Relaxed surfaces of ScCuSb (R3m)

Miller indices refer to the conventional cell with roughly a = 4.2 Å, c = 59.0 Å. A slab's termination, or an adsorbate's site, needn't be the most stable one. Unless it was free, the lattice is the bulk crystal's, which may come from another functional.

A (0001) slab (10 Cu, 10 Sb and 10 Sc atoms), relaxed in r2SCAN with the first 16 atoms held:
30
Lattice="4.2219 0 0 0 7.3126 0 0 0 34.5681" pbc="T T F"
Sb 0 0 12.987
Sb 2.111 3.656 12.987
Cu 0 2.438 13.893
Cu 2.111 6.094 13.893
Sc 2.111 1.219 15.146
Sc 0 4.875 15.146
Cu 0 2.438 16.351
Cu 2.111 6.094 16.351
Sb 0 0 17.315
Sb 2.111 3.656 17.315
Sc 0 2.438 19.124
Sc 2.111 6.094 19.124
Sb 2.111 1.219 20.93
Sb 0 4.875 20.93
Cu 0 2.438 21.887
Cu 2.111 6.094 21.887
Sc 0 7.238 7.723
Sb 2.111 1.208 9.208
Sb 0 4.854 9.172
Cu 2.111 3.642 9.957
Cu 0 7.292 10.32
Sc 0 2.505 11.091
Sc 2.111 6 11.155
Sc 2.111 3.682 23.165
Sc 0 7.281 23.164
Cu 0 2.446 24.272
Cu 2.111 6.098 24.391
Sb 0 4.919 25.329
Sb 2.111 1.204 25.361
Sc 0 2.578 26.775

A (0001) slab (5 Cu, 5 Sb and 5 Sc atoms), relaxed in r2SCAN with the first 7 atoms held:
15
Lattice="4.2219 0 0 -2.111 3.6563 0 0 0 32.779" pbc="T T F"
Cu 2.111 1.219 12.104
Sc 0 0 13.357
Cu 2.111 1.219 14.562
Sb 0 2.438 15.526
Sc 2.111 1.219 17.335
Sb 0 0 19.141
Cu 2.111 1.219 20.098
Sb 0 0 7.484
Cu 0 2.438 8.256
Sc 2.111 1.219 9.312
Sb 0 2.438 11.2
Sc 0 2.438 21.323
Cu 2.111 1.219 22.545
Sb 0 0 23.566
Sc 2.111 1.219 25.246

A (10-17) slab (20 Cu, 20 Sb and 20 Sc atoms), relaxed in r2SCAN with the first 29 atoms held:
60
Lattice="4.2219 0 0 -2.111 21.4387 0 0 0 29.4685" pbc="T T F"
Sb 0 9.32 11.717
Cu 2.111 18.358 11.782
Cu 2.111 5.708 11.955
Cu 0 14.49 12.132
Sc 0 19.993 12.402
Sb 0 1.029 12.657
Sc 2.111 15.836 12.876
Sc 2.111 3.173 13.055
Sc 0 11.962 13.228
Sb 0 5.315 13.455
Sc 2.111 7.806 13.703
Cu 2.111 0.629 14.159
Cu 0 9.417 14.332
Sb 2.111 18.497 14.379
Sb 0 14.573 14.753
Sb 2.111 10.775 15.072
Cu 0 19.813 15.137
Cu 0 7.163 15.31
Cu 2.111 15.945 15.486
Sc 0 0.009 15.756
Sb 2.111 2.484 16.011
Sc 0 17.291 16.231
Sc 0 4.628 16.409
Sc 2.111 13.417 16.583
Sb 2.111 6.77 16.809
Sc 0 9.261 17.057
Cu 0 2.084 17.513
Cu 2.111 10.872 17.687
Sb 0 19.952 17.734
Sb 2.111 15.481 7.537
Cu 0 19.174 7.885
Sb 0 11.502 8.107
Cu 2.111 12.945 8.053
Cu 0 16.796 8.214
Sc 2.111 18.156 9.158
Sc 0 14.239 9.298
Sb 0 21.26 9.3
Sc 0 1.913 9.899
Sc 2.111 10.664 9.902
Sb 2.111 3.966 10.031
Sc 0 6.211 10.495
Cu 2.111 20.609 10.752
Cu 2.111 7.966 11.011
Sb 0 16.959 11.015
Sb 2.111 13.169 11.374
Sb 2.111 16.097 18.135
Sb 0 12.28 18.342
Cu 2.111 21.293 18.543
Cu 2.111 8.633 18.725
Sc 2.111 1.539 19.009
Cu 0 17.439 18.989
Sb 0 3.843 19.416
Sc 2.111 5.887 19.572
Sc 2.111 18.813 19.596
Sc 0 14.805 19.954
Sb 0 7.969 20.151
Sc 2.111 11.192 20.316
Cu 0 10.045 21.553
Cu 0 12.406 21.563
Sb 2.111 13.874 21.708

A (1 0 -1 10) slab (20 Cu, 20 Sb and 20 Sc atoms), relaxed in r2SCAN with the first 25 atoms held:
60
Lattice="4.2219 0 0 0 23.1381 0 0 0 27.8763" pbc="T T F"
Cu 2.111 17.587 11.853
Sb 2.111 21.78 12.122
Sc 0 0.822 12.205
Sc 0 5.499 12.174
Sb 2.111 12.347 12.232
Sc 0 19.295 12.229
Sb 2.111 2.999 12.29
Cu 2.111 7.184 12.564
Cu 0 13.811 12.759
Sb 0 8.636 13.098
Sc 2.111 15.251 13.301
Cu 0 21.603 13.666
Cu 2.111 5.097 13.858
Sc 0 11.469 14.21
Sb 2.111 18.101 14.402
Cu 0 19.513 14.961
Sb 0 0.568 15.23
Sc 2.111 2.748 15.313
Sc 2.111 7.425 15.282
Sb 0 14.273 15.34
Sc 2.111 21.221 15.336
Sb 0 4.925 15.398
Cu 0 9.11 15.672
Cu 2.111 15.737 15.867
Sb 2.111 10.562 16.206
Cu 0 17.833 7.864
Sb 2.111 14.152 8.096
Cu 0 15.538 8.573
Cu 2.111 11.717 8.951
Sb 0 20.103 8.971
Sb 0 1.177 9.096
Sb 0 10.306 9.076
Sc 2.111 3.406 9.298
Sc 2.111 17.033 9.281
Sc 2.111 22.244 9.267
Cu 0 5.246 9.602
Sb 2.111 6.636 9.938
Sc 0 13.144 10.021
Cu 2.111 19.667 10.508
Cu 0 3.142 10.803
Sc 2.111 9.552 10.92
Sb 0 16.095 11.295
Sc 0 17.25 16.498
Cu 2.111 0.399 16.728
Cu 0 7.004 17.012
Sc 2.111 13.388 17.388
Sb 0 20.12 17.559
Cu 2.111 21.546 18.148
Sc 0 0.118 18.331
Sc 0 4.441 18.252
Sc 0 9.496 18.258
Sb 2.111 2.41 18.398
Sb 2.111 16.341 18.436
Sb 2.111 6.613 18.567
Cu 2.111 11.067 18.93
Cu 0 17.816 19.219
Sb 0 12.516 19.377
Sc 2.111 19.264 19.534
Cu 2.111 8.836 19.757
Sc 0 15.251 19.99

A (0 1 -1 11) slab (20 Cu, 20 Sb and 20 Sc atoms), relaxed in r2SCAN with the first 26 atoms held:
60
Lattice="4.2219 0 0 2.111 23.8026 0 0 0 26.9033" pbc="T T F"
Sb 2.111 14.62 11.466
Sc 4.222 21.473 11.713
Sb 4.222 0.157 11.933
Cu 4.222 13.137 11.93
Sc 2.111 2.349 11.952
Sb 4.222 4.514 11.953
Sc 2.111 6.775 12.019
Sb 4.222 8.984 12.05
Cu 2.111 19.771 12.028
Sc 2.111 11.455 12.259
Sb 4.222 18.293 12.495
Cu 2.111 21.8 13.411
Cu 2.111 4.626 13.504
Sc 4.222 15.428 13.492
Cu 2.111 9.046 13.567
Sb 4.222 12.56 14.488
Sc 2.111 19.413 14.734
Sc 4.222 0.29 14.974
Sb 2.111 2.455 14.974
Sc 4.222 4.715 15.04
Cu 2.111 11.077 14.952
Cu 4.222 17.711 15.049
Sb 4.222 21.9 14.954
Sb 2.111 6.925 15.071
Sc 4.222 9.395 15.28
Sb 2.111 16.234 15.517
Cu 2.111 8.71 7.561
Cu 2.111 13.228 7.741
Sc 4.222 19.508 7.911
Sb 4.222 16.77 8.384
Cu 2.111 15.34 8.742
Sb 2.111 2.146 8.809
Sb 2.111 6.463 8.76
Sb 2.111 10.965 8.828
Sc 2.111 23.684 8.831
Cu 4.222 21.978 8.92
Sc 4.222 4.107 9.104
Sc 4.222 8.833 9.134
Sc 4.222 13.756 9.355
Sb 2.111 20.492 9.522
Cu 2.111 0.079 10.443
Cu 4.222 6.583 10.401
Cu 4.222 11.166 10.473
Sc 2.111 17.493 10.461
Cu 4.222 2.572 16.53
Cu 4.222 19.758 16.473
Cu 4.222 6.88 16.575
Sc 2.111 13.311 16.662
Sb 2.111 10.362 17.538
Sc 4.222 17.169 17.598
Sc 4.222 22.264 17.82
Cu 4.222 8.927 17.851
Sb 2.111 20.12 18.029
Sb 4.222 0.506 18.142
Sc 2.111 2.668 18.092
Sc 2.111 7.093 18.081
Sb 4.222 4.794 18.213
Cu 2.111 15.626 18.249
Sb 4.222 14.211 18.507
Cu 2.111 17.84 19.109

A (01-18) slab (20 Cu, 20 Sb and 20 Sc atoms), relaxed in r2SCAN with the first 27 atoms held:
60
Lattice="4.2219 0 0 0 21.9522 0 0 0 29.3692" pbc="T T F"
Cu 2.111 17.086 11.818
Cu 0 3.918 12.092
Sc 0 15.465 12.374
Sb 2.111 12.989 12.507
Sc 0 10.797 12.781
Sb 2.111 8.549 13.027
Sc 2.111 19.57 13.049
Sc 0 6.404 13.324
Sb 2.111 4.23 13.606
Sc 0 1.736 13.73
Cu 0 13.26 14.002
Cu 2.111 0.094 14.277
Sb 2.111 16.867 14.43
Cu 0 8.873 14.548
Sb 0 20.647 14.943
Cu 0 15.462 15.093
Cu 2.111 2.294 15.367
Sc 2.111 13.841 15.65
Sb 0 11.365 15.783
Sc 2.111 9.173 16.057
Sb 0 6.925 16.302
Sc 0 17.946 16.325
Sc 2.111 4.78 16.6
Sb 0 2.606 16.882
Sc 2.111 0.112 17.006
Cu 2.111 11.636 17.278
Cu 0 20.422 17.552
Cu 0 16.65 7.765
Cu 0 18.965 7.855
Sb 2.111 20.415 7.932
Cu 0 12.106 8.119
Sb 0 14.512 9.055
Sc 2.111 17.708 9.149
Sb 0 10.039 9.602
Sc 2.111 12.465 9.652
Sc 0 21.053 9.814
Sb 0 5.753 10.222
Sc 2.111 7.748 10.261
Sc 2.111 3.522 10.614
Cu 2.111 14.989 10.604
Cu 0 1.749 11.019
Cu 2.111 10.386 11.2
Sb 0 18.497 11.241
Sb 2.111 0.376 11.603
Cu 2.111 7.265 17.829
Sb 0 15.172 17.791
Sb 2.111 19.026 18.126
Cu 2.111 13.78 18.383
Cu 0 0.654 18.709
Sc 0 11.989 18.781
Sb 2.111 9.703 19.168
Sc 0 7.582 19.369
Sc 2.111 16.5 19.582
Sc 0 3.349 19.668
Sb 2.111 5.436 19.698
Sb 2.111 1.28 20.161
Sc 0 19.998 20.182
Sb 0 17.271 21.419
Cu 2.111 18.747 21.403
Cu 2.111 21.099 21.471

A (11-20) slab (25 Cu, 25 Sb and 25 Sc atoms), relaxed in r2SCAN:
75
Lattice="7.3126 0 0 2.4375 19.6681 0 0 0 23.3439" pbc="T T F"
Sb 4.947 17.514 7.23
Sb 2.431 13.836 7.281
Cu 4.88 14.781 7.254
Sb 2.538 2.114 7.374
Sb 7.201 5.828 7.381
Sb 7.185 10.139 7.372
Sc 7.351 15.668 7.406
Cu 7.407 18.457 7.408
Cu 4.981 1.155 7.48
Cu 4.755 6.806 7.48
Cu 4.745 9.169 7.46
Sc 2.733 19.655 7.541
Sc 2.086 7.999 7.566
Sc 4.863 12.046 7.736
Sc 4.867 3.98 7.832
Sc 1.212 3.974 9.414
Sc 8.492 11.966 9.37
Sc 3.753 15.696 9.425
Sb 6.138 13.858 9.542
Cu 8.623 14.719 9.525
Sb 8.636 17.464 9.488
Sc 6.196 19.643 9.538
Cu 1.362 1.197 9.595
Sb 6.21 2.116 9.58
Sb 3.525 5.832 9.581
Cu 1.061 6.744 9.605
Sc 5.984 7.994 9.554
Cu 8.372 9.237 9.609
Sb 3.531 10.176 9.553
Cu 3.798 18.38 9.557
Cu 4.948 1.165 11.672
Sb 2.514 2.184 11.672
Sc 4.871 3.966 11.672
Sb 7.225 5.751 11.672
Cu 4.792 6.769 11.672
Sc 2.323 7.994 11.672
Cu 4.78 9.236 11.672
Sb 7.216 10.249 11.672
Sc 4.853 12.017 11.672
Sb 2.469 13.775 11.672
Cu 4.901 14.776 11.672
Sc 7.402 15.665 11.672
Sb 4.969 17.461 11.672
Cu 7.424 18.375 11.672
Sc 2.546 19.644 11.672
Cu 1.362 1.197 13.749
Cu 1.061 6.744 13.739
Cu 8.372 9.237 13.735
Sb 6.21 2.116 13.764
Sb 3.525 5.832 13.762
Sc 5.984 7.994 13.79
Sb 3.531 10.176 13.791
Sb 6.138 13.858 13.802
Cu 8.623 14.719 13.819
Cu 3.798 18.38 13.787
Sc 6.196 19.643 13.806
Sc 1.212 3.974 13.93
Sc 3.753 15.696 13.919
Sb 8.636 17.464 13.856
Sc 8.492 11.966 13.974
Sc 4.867 3.98 15.512
Sc 4.863 12.046 15.608
Sc 2.086 7.999 15.778
Sc 2.733 19.655 15.803
Cu 4.981 1.155 15.864
Cu 4.755 6.806 15.863
Cu 4.745 9.169 15.883
Sc 7.351 15.668 15.938
Cu 7.407 18.457 15.936
Sb 2.538 2.114 15.97
Sb 7.201 5.828 15.963
Sb 7.185 10.139 15.972
Sb 2.431 13.836 16.063
Cu 4.88 14.781 16.09
Sb 4.947 17.514 16.114

A (10-14) slab (15 Cu, 15 Sb and 15 Sc atoms), relaxed in r2SCAN with the first 17 atoms held:
45
Lattice="4.2219 0 0 0 20.2632 0 0 0 26.283" pbc="T T F"
Sb 0 15.831 11.28
Sb 0 3.864 11.735
Cu 2.111 19.39 11.654
Cu 0 13.131 11.949
Cu 2.111 17.004 12.245
Sc 2.111 6.279 12.392
Sc 0 10.457 12.612
Sc 2.111 14.336 12.907
Sc 0 18.513 13.127
Cu 0 7.764 13.28
Sb 2.111 0.649 13.788
Cu 0 5.38 13.871
Sb 2.111 8.981 14.234
Sc 0 2.698 14.536
Sb 0 12.78 14.548
Sb 2.111 16.711 14.829
Cu 0 0.006 15.203
Sb 0 10.883 7.423
Sb 2.111 14.9 7.618
Cu 2.111 12.314 7.651
Cu 0 18.417 8.411
Cu 0 16.039 8.527
Sc 2.111 9.769 9.059
Sc 0 13.345 9.115
Sc 0 5.488 9.154
Sc 2.111 17.338 9.629
Cu 2.111 6.944 9.754
Sb 0 20.162 10.233
Cu 2.111 4.507 10.312
Sb 0 8.168 10.639
Sc 2.111 1.83 11.046
Sb 2.111 11.965 10.979
Sb 2.111 4.762 15.211
Cu 2.111 13.993 15.631
Cu 0 17.892 15.839
Sc 0 7.159 16.006
Sc 2.111 11.287 16.16
Sc 0 15.241 16.436
Sc 2.111 19.505 16.589
Cu 2.111 8.613 16.915
Sb 0 1.388 17.377
Cu 2.111 6.181 17.437
Sb 0 9.902 17.637
Sc 2.111 3.377 17.823
Sb 0 5.32 18.618

A (10-11) slab (15 Cu, 15 Sb and 15 Sc atoms), relaxed in r2SCAN with the first 17 atoms held:
45
Lattice="4.2219 0 0 -2.111 19.7058 0 0 0 25.4902" pbc="T T F"
Sb 2.111 6.008 10.742
Sc 2.111 0.236 11.099
Sb 0 14.046 11.465
Sc 0 8.266 11.823
Sb 0 2.476 12.182
Sb 2.111 17.862 12.449
Cu 2.111 15.086 12.621
Sc 2.111 12.336 12.792
Cu 2.111 9.566 12.963
Cu 2.111 7.115 13.115
Sc 2.111 4.357 13.286
Cu 2.111 1.589 13.458
Cu 0 18.842 13.61
Sc 0 16.098 13.78
Sb 0 10.592 14.121
Sb 0 6.235 14.391
Sc 0 0.462 14.749
Sb 2.111 13.761 7.745
Sc 0 0.039 7.766
Cu 0 15.108 8.289
Sb 2.111 2.17 8.409
Sc 2.111 8.058 8.502
Sb 0 17.709 8.589
Sc 0 12.278 9.152
Cu 0 9.39 9.331
Cu 0 6.863 9.435
Sc 0 4.123 9.635
Cu 0 1.379 9.872
Sc 2.111 15.776 9.91
Cu 2.111 18.558 9.998
Sb 2.111 10.434 10.429
Sb 2.111 14.237 15.106
Sc 2.111 8.511 15.544
Sb 2.111 2.717 15.891
Sb 0 17.942 16.241
Sc 0 12.488 16.443
Cu 0 15.185 16.355
Cu 0 9.794 16.701
Sc 0 4.64 16.78
Cu 0 7.351 16.822
Cu 0 1.706 16.965
Cu 2.111 19.03 17.107
Sc 2.111 16.148 17.369
Sb 2.111 10.899 17.69
Sb 2.111 6.369 17.92

A (01-15) slab (15 Cu, 15 Sb and 15 Sc atoms), relaxed in r2SCAN with the first 18 atoms held:
45
Lattice="4.2219 0 0 2.111 20.5905 0 0 0 27.3873" pbc="T T F"
Sb 4.222 13.848 11.766
Cu 2.111 2.481 12.072
Sc 2.111 11.727 12.384
Cu 2.111 4.827 12.798
Sb 4.222 1.206 12.952
Sb 4.222 9.547 12.985
Sb 4.222 17.983 13.047
Cu 2.111 14.353 13.198
Sc 2.111 7.477 13.62
Cu 2.111 16.701 13.926
Sb 4.222 5.376 14.244
Cu 2.111 10.109 14.435
Sc 4.222 15.189 14.733
Sc 2.111 19.35 14.746
Sc 2.111 2.933 14.764
Sb 2.111 12.766 15.258
Cu 4.222 1.399 15.564
Sc 4.222 10.645 15.877
Cu 2.111 12.429 7.674
Sb 2.111 14.968 7.873
Sc 4.222 13.209 9.05
Cu 4.222 15.85 9.119
Sb 2.111 10.537 9.376
Sb 2.111 19.076 9.663
Sc 4.222 8.368 10.351
Cu 4.222 17.832 10.435
Sb 2.111 6.379 10.673
Cu 4.222 11.15 10.852
Sc 2.111 16.212 11.014
Sc 4.222 20.367 11.336
Sc 4.222 4.195 11.413
Sb 2.111 0.122 16.342
Cu 4.222 3.737 16.353
Sb 2.111 8.599 16.565
Sb 2.111 16.918 16.6
Cu 4.222 13.231 16.72
Sc 4.222 6.548 16.865
Cu 4.222 15.631 17.393
Sb 2.111 4.58 17.685
Sc 2.111 14.128 17.937
Sc 4.222 1.416 18.225
Sc 4.222 18.465 18.205
Cu 2.111 2.702 19.337
Cu 2.111 0.371 19.641
Sb 2.111 19.515 19.903

A (1 0 -1 22) slab (25 Cu, 25 Sb and 25 Sc atoms), relaxed in r2SCAN with the first 19 atoms held:
75
Lattice="4.2219 0 0 0 33.253 0 0 0 25.0233" pbc="T T F"
Sc 2.111 11.599 10.733
Sb 2.111 2.271 11.086
Sb 0 9.323 11.775
Sc 0 0.006 12.114
Cu 0 11.855 12.445
Sb 0 30.016 12.413
Cu 2.111 31.535 12.403
Sc 2.111 7.272 12.51
Cu 2.111 25.423 12.493
Sc 0 26.961 12.457
Cu 0 2.684 12.584
Cu 2.111 16.256 12.627
Sb 0 17.802 12.58
Sc 0 20.845 12.552
Sb 0 23.869 12.552
Sc 0 14.547 12.896
Sb 0 5.22 13.248
Sb 2.111 12.271 13.938
Sc 2.111 2.954 14.276
Sb 0 3.351 7.512
Cu 2.111 25.388 7.938
Cu 2.111 19.292 7.989
Sb 0 23.848 7.983
Cu 0 5.823 8.135
Sb 0 11.996 8.109
Sb 0 17.793 8.09
Sc 0 20.863 8.131
Sc 0 26.93 8.142
Sc 2.111 1.573 8.256
Cu 2.111 10.541 8.402
Sc 0 14.96 8.444
Cu 0 30.013 8.377
Sc 0 8.805 8.781
Sb 0 32.566 8.829
Sb 2.111 6.499 9.397
Sc 2.111 30.378 10.013
Sc 2.111 23.981 10.221
Cu 0 28.564 10.241
Sc 0 4.285 10.262
Cu 2.111 8.928 10.293
Sc 2.111 17.854 10.317
Sb 2.111 20.851 10.341
Cu 0 22.418 10.318
Sb 2.111 27.007 10.265
Sb 2.111 14.825 10.444
Cu 2.111 33.006 10.403
Cu 0 13.256 10.48
Cu 0 1.273 14.587
Cu 2.111 14.786 14.618
Cu 0 28.508 14.601
Sb 2.111 33.005 14.635
Cu 2.111 5.644 14.706
Sb 2.111 20.816 14.669
Sb 2.111 26.894 14.672
Sc 2.111 30.039 14.71
Sc 0 10.265 14.767
Cu 0 19.223 14.776
Sc 2.111 23.846 14.82
Sc 2.111 17.429 14.987
Sb 2.111 8.065 15.616
Sc 0 5.774 16.226
Sb 0 15.225 16.181
Cu 2.111 4.067 16.593
Cu 0 17.78 16.645
Sc 0 26.781 16.629
Sc 2.111 12.975 16.766
Sc 0 20.909 16.805
Sb 0 2.663 16.906
Cu 0 8.733 16.891
Sc 0 32.954 16.859
Sb 0 23.937 17.01
Sb 0 29.79 16.983
Cu 2.111 31.348 16.992
Cu 2.111 22.427 17.169
Sb 0 11.202 17.516

A (11-23) slab (25 Cu, 25 Sb and 25 Sc atoms), relaxed in r2SCAN with the first 30 atoms held:
75
Lattice="7.3126 0 0 -1.2188 19.781 0 0 0 25.2037" pbc="T T F"
Sc 4.875 3.064 10.604
Sb 0 4.859 10.797
Cu 4.875 5.811 10.899
Sc 2.438 7.033 11.03
Cu 4.875 8.253 11.161
Sb 0 9.2 11.262
Sc 4.875 11.012 11.457
Sb 2.438 12.791 11.648
Cu 4.875 13.752 11.751
Sc 0 14.685 11.851
Sb 4.875 16.517 12.048
Cu 0 17.418 12.144
Sc 2.438 18.664 12.278
Cu 1.219 0.081 12.407
Sb 6.094 1.04 12.51
Sc 1.219 2.839 12.703
Sb 3.656 4.634 12.895
Cu 1.219 5.586 12.998
Sc 6.094 6.808 13.129
Cu 1.219 8.028 13.26
Sb 3.656 8.975 13.361
Sc 1.219 10.787 13.556
Sb 6.094 12.566 13.747
Cu 1.219 13.526 13.85
Sc 3.656 14.46 13.95
Sb 1.219 16.292 14.147
Cu 3.656 17.193 14.243
Sc 6.094 18.439 14.377
Cu 3.656 19.637 14.506
Sb 2.438 0.815 14.609
Sb 2.198 13.364 7.362
Cu 4.61 14.316 7.465
Sb 4.856 17.008 7.605
Sc -0.085 15.195 7.778
Cu 0.007 17.947 7.921
Cu 1.289 0.501 8.242
Sc 2.673 19.141 8.161
Sb 6.159 1.464 8.263
Sb 3.668 5.088 8.637
Sc 1.276 3.246 8.816
Cu 1.253 6.086 8.825
Sc 5.92 7.252 9.029
Cu 1.249 8.44 9.081
Sb 3.727 9.381 9.074
Sc 1.491 11.235 9.379
Sb 6.068 13.007 9.418
Cu 1.202 13.979 9.685
Sc 3.667 14.926 9.672
Sb 1.25 16.744 9.907
Cu 3.723 17.617 10.02
Sc 6.13 18.891 10.159
Cu 4.955 0.295 10.339
Sb 2.515 1.224 10.435
Sc 4.852 2.586 14.935
Sb -0.078 4.434 14.979
Cu 4.793 5.35 15.057
Sc 2.413 6.574 15.228
Cu 4.815 7.812 15.323
Sb -0.089 8.772 15.452
Sc 4.738 10.631 15.591
Sb 2.368 12.529 15.999
Sc -0.114 14.298 16.005
Cu 4.838 13.318 16.112
Sb 4.817 16.04 16.413
Cu -0.027 17.023 16.356
Sc 2.611 18.208 16.393
Sc 1.171 2.419 16.61
Cu 0.007 19.376 16.57
Sb 6.105 0.523 16.789
Sb 3.591 4.218 17.167
Cu 1.155 5.167 17.164
Sc 5.873 6.327 17.197
Sc 1.519 10.2 17.273
Cu 1.18 7.504 17.443
Sb 3.703 8.485 17.622

A (01-12) slab (15 Cu, 15 Sb and 15 Sc atoms), relaxed in r2SCAN with the first 19 atoms held:
45
Lattice="4.2219 0 0 0 19.8185 0 0 0 26.4321" pbc="T T F"
Cu 2.111 13.876 11.079
Sb 0 4.85 11.188
Sb 2.111 16.636 11.421
Sb 0 9.183 11.725
Sb 2.111 1.113 11.953
Sc 0 14.657 12.404
Sc 2.111 6.87 12.667
Cu 0 17.385 12.742
Cu 0 0.006 13.044
Sc 0 2.758 13.385
Sb 2.111 12.617 13.379
Cu 0 5.5 13.725
Cu 0 7.938 14.027
Sc 2.111 18.479 14.105
Sc 0 10.691 14.368
Cu 0 13.426 14.707
Sb 2.111 4.4 14.817
Sb 0 16.186 15.049
Sb 2.111 8.733 15.354
Sb 0 17.104 7.389
Cu 0 14.582 7.605
Sb 0 1.6 8.405
Cu 2.111 18.166 8.476
Sc 2.111 15.552 8.856
Sc 0 7.339 9.329
Cu 2.111 0.534 9.415
Sb 0 13.052 9.642
Sc 2.111 3.183 9.816
Cu 2.111 5.979 10.124
Sc 0 18.865 10.275
Cu 2.111 8.447 10.356
Sc 2.111 11.11 10.757
Sb 0 0.654 15.64
Sc 2.111 14.155 16.262
Sc 0 6.458 16.378
Cu 2.111 16.857 16.426
Cu 2.111 19.33 16.657
Sc 2.111 2.394 16.953
Sb 0 12.287 17.085
Cu 2.111 5.099 17.427
Sc 0 17.944 17.461
Cu 2.111 7.549 17.735
Sc 2.111 10.327 17.797
Sb 0 3.936 18.324
Sb 0 8.558 18.823

A (11-26) slab (25 Cu, 25 Sb and 25 Sc atoms), relaxed in r2SCAN with the first 27 atoms held:
75
Lattice="7.3126 0 0 2.4375 20.1161 0 0 0 24.8508" pbc="T T F"
Cu 4.875 6.344 10.62
Sb 7.313 7.275 10.82
Sc 6.094 17.024 10.754
Cu 3.656 18.202 11.007
Sc 4.875 9.057 11.202
Sb 8.531 19.145 11.209
Sc 1.219 0.798 11.589
Sb 2.438 10.806 11.578
Cu 4.875 11.75 11.781
Sb 3.656 2.563 11.968
Sc 7.313 12.668 11.978
Cu 1.219 3.499 12.169
Sc 6.094 4.701 12.426
Sb 4.875 14.47 12.365
Cu 7.313 15.356 12.555
Cu 1.219 5.901 12.684
Sc 2.438 16.581 12.818
Sb 3.656 6.832 12.884
Cu 7.313 17.759 13.071
Sc 1.219 8.613 13.266
Sb 4.875 18.702 13.273
Sb 6.094 10.363 13.642
Sc 4.875 0.354 13.653
Cu 8.531 11.307 13.845
Sb 7.313 2.12 14.032
Sc 3.656 12.225 14.042
Cu 4.875 3.056 14.233
Sb 2.192 11.815 7.367
Cu 4.603 12.74 7.576
Sb 3.809 3.517 7.766
Sc 1.656 1.763 7.944
Sc 7.212 13.592 7.954
Sb 4.81 15.404 7.996
Cu 1.305 4.47 8.063
Cu 7.247 16.295 8.42
Sc 6.016 5.607 8.454
Cu 1.275 6.776 8.59
Sb 3.744 7.683 8.663
Sc 2.507 17.381 8.795
Cu 7.377 18.609 8.925
Sb 4.898 19.452 9.044
Sc 1.487 9.509 9.148
Sb 6.064 11.248 9.383
Sc 4.771 1.206 9.647
Cu 8.508 12.201 9.742
Sc 3.662 13.136 9.834
Sb 7.276 2.976 9.877
Cu 4.861 3.933 10.14
Sb 8.53 14.916 10.257
Sc 2.458 5.164 10.377
Cu 3.702 15.769 10.468
Sb 8.518 13.992 14.449
Sc 2.458 4.245 14.479
Cu 3.682 14.86 14.589
Cu 4.851 5.481 14.711
Sb 7.26 6.418 14.946
Sc 6.092 16.151 14.927
Cu 3.673 17.291 15.036
Sc 4.749 8.245 15.268
Sb 8.596 18.305 15.34
Sc 3.889 19.947 15.7
Sb 2.36 10.092 15.88
Cu 4.836 10.868 16.058
Sc 7.18 11.924 16.075
Sb 3.731 1.735 16.187
Cu 1.273 2.626 16.245
Sc 5.987 3.816 16.405
Sb 4.758 13.516 16.661
Cu 1.285 4.923 16.797
Cu 7.183 14.617 16.838
Sc 2.555 15.755 16.783
Sc 1.57 7.625 16.911
Sb 3.779 5.918 17.076
Cu 7.235 16.996 17.115
Sb 4.744 17.65 17.396

A (0001) slab (15 Cu, 15 Sb and 15 Sc atoms), relaxed in r2SCAN with the first 24 atoms held:
45
Lattice="7.3126 0 0 3.6563 6.3329 0 0 0 34.5681" pbc="T T F"
Sb 0 0 12.987
Sb 3.656 2.111 12.987
Sb 7.313 4.222 12.987
Cu 2.438 0 13.893
Cu 6.094 2.111 13.893
Cu 2.438 4.222 13.893
Sc 4.875 0 15.146
Sc 1.219 2.111 15.146
Sc 4.875 4.222 15.146
Cu 2.438 0 16.351
Cu 6.094 2.111 16.351
Cu 2.438 4.222 16.351
Sb 0 0 17.315
Sb 3.656 2.111 17.315
Sb 7.313 4.222 17.315
Sc 2.438 0 19.124
Sc 6.094 2.111 19.124
Sc 2.438 4.222 19.124
Sb 4.875 0 20.93
Sb 1.219 2.111 20.93
Sb 4.875 4.222 20.93
Cu 2.438 0 21.887
Cu 6.094 2.111 21.887
Cu 2.438 4.222 21.887
Sc 0 0 7.836
Sb 4.901 0 9.192
Sb 1.206 2.089 9.192
Sb 4.862 4.245 9.192
Cu 3.656 2.111 9.934
Cu 7.313 4.222 9.934
Cu 0 0 10.383
Sc 2.536 0 11.118
Sc 6.045 2.197 11.118
Sc 2.388 4.137 11.118
Sc 3.648 2.116 23.146
Sc 7.321 4.218 23.146
Sc 3.653 6.327 23.129
Cu 6.071 2.079 24.306
Cu 6.077 6.297 24.306
Cu 2.463 4.267 24.389
Sb 1.241 2.149 25.175
Sb 4.886 4.131 25.411
Sb 8.447 6.297 25.411
Sc 2.035 0.073 26.904
Sc 6.358 1.799 26.904
